Relaxed structures: In0.125Al0.6875Ga0.1875P/In0.125Al0.875As0.9375P0.0625 on In0.25Ga0.75P(001)

Each layer is strained to the substrate's lattice, and an alloy is one quasirandom cell.

A superlattice of the two layers (Al37As23Ga4In7P25), relaxed in r2SCAN:
96
Lattice="7.8461 0 0 0 7.8461 0 0 0 33.9729" pbc="T T T"
In 3.937 3.972 0.66
Al 7.839 3.977 0.681
Al 3.93 7.795 0.684
Al 7.84 7.796 0.684
P 1.963 7.714 1.996
P 5.981 3.93 2.138
P 1.871 4.05 2.071
P 5.884 7.835 2.061
In 1.949 1.945 3.429
Al 5.9 1.949 3.445
Ga 1.948 5.898 3.491
Al 5.899 5.895 3.457
P 3.931 5.887 4.809
P 7.837 5.897 4.834
P 4.016 1.962 4.866
P 7.753 1.956 4.893
Ga 3.94 3.937 6.182
Al 7.834 3.938 6.185
Al 3.938 7.837 6.18
Al 7.833 7.837 6.183
P 1.953 0.006 7.497
P 1.964 3.922 7.52
P 5.887 3.931 7.546
P 5.896 7.838 7.521
Al 5.9 1.948 8.864
Al 1.95 1.95 8.864
Ga 1.948 5.899 8.855
Al 5.897 5.897 8.856
P 3.934 5.977 10.146
P 3.927 1.867 10.165
P 0 1.966 10.242
P 7.831 5.882 10.222
In 3.951 3.933 11.601
Al 7.829 3.937 11.59
Al 3.943 7.833 11.585
Al 7.829 7.834 11.577
P 1.959 7.762 12.873
P 5.892 0.002 12.974
P 1.863 4.008 12.976
P 5.995 3.917 13.08
Ga 1.939 5.912 14.329
In 1.937 1.933 14.379
Al 5.909 1.935 14.384
Al 5.908 5.907 14.366
P 0.021 5.912 15.725
P 3.903 5.898 15.667
P 4.02 1.948 15.799
P 7.747 1.94 15.859
Al 3.919 3.959 17.044
Al 0.007 3.961 17.095
Al 0.007 7.811 17.143
Al 3.92 7.809 17.09
As 1.987 3.927 18.528
As 5.863 4.054 18.467
As 5.871 7.72 18.521
As 1.978 7.84 18.579
Al 1.99 1.979 20
In 5.854 1.982 19.993
Al 1.981 5.865 20.015
Al 5.861 5.865 20.054
As 0.006 5.784 21.433
As 0.096 2.062 21.482
As 3.912 5.881 21.517
As 3.825 1.958 21.584
Al 0.013 3.928 22.995
Al 3.908 3.933 22.985
In 0.011 7.84 22.999
Al 3.907 7.83 22.991
As 1.969 3.921 24.447
As 5.875 3.913 24.426
As 2.067 0.002 24.548
As 5.777 0.007 24.528
Al 2.019 1.988 25.938
Al 5.821 1.987 25.938
Al 1.98 5.858 25.899
Al 5.86 5.858 25.902
As 0.001 1.977 27.312
As 0.009 5.868 27.302
P 3.916 1.985 27.365
As 3.908 5.857 27.359
Al 3.898 0.035 28.729
Al 0.02 7.841 28.719
Al 0.02 3.927 28.771
Al 3.9 3.884 28.781
As 5.894 7.773 30.099
As 1.944 0.015 30.206
As 5.887 3.991 30.159
As 1.955 3.907 30.263
Al 5.9 5.906 31.627
Al 1.93 1.94 31.707
In 5.918 1.936 31.71
Al 1.943 5.905 31.669
As 3.944 5.994 33.037
As 7.821 5.89 33.128
As 3.824 1.855 33.192
As 0.103 1.962 33.303
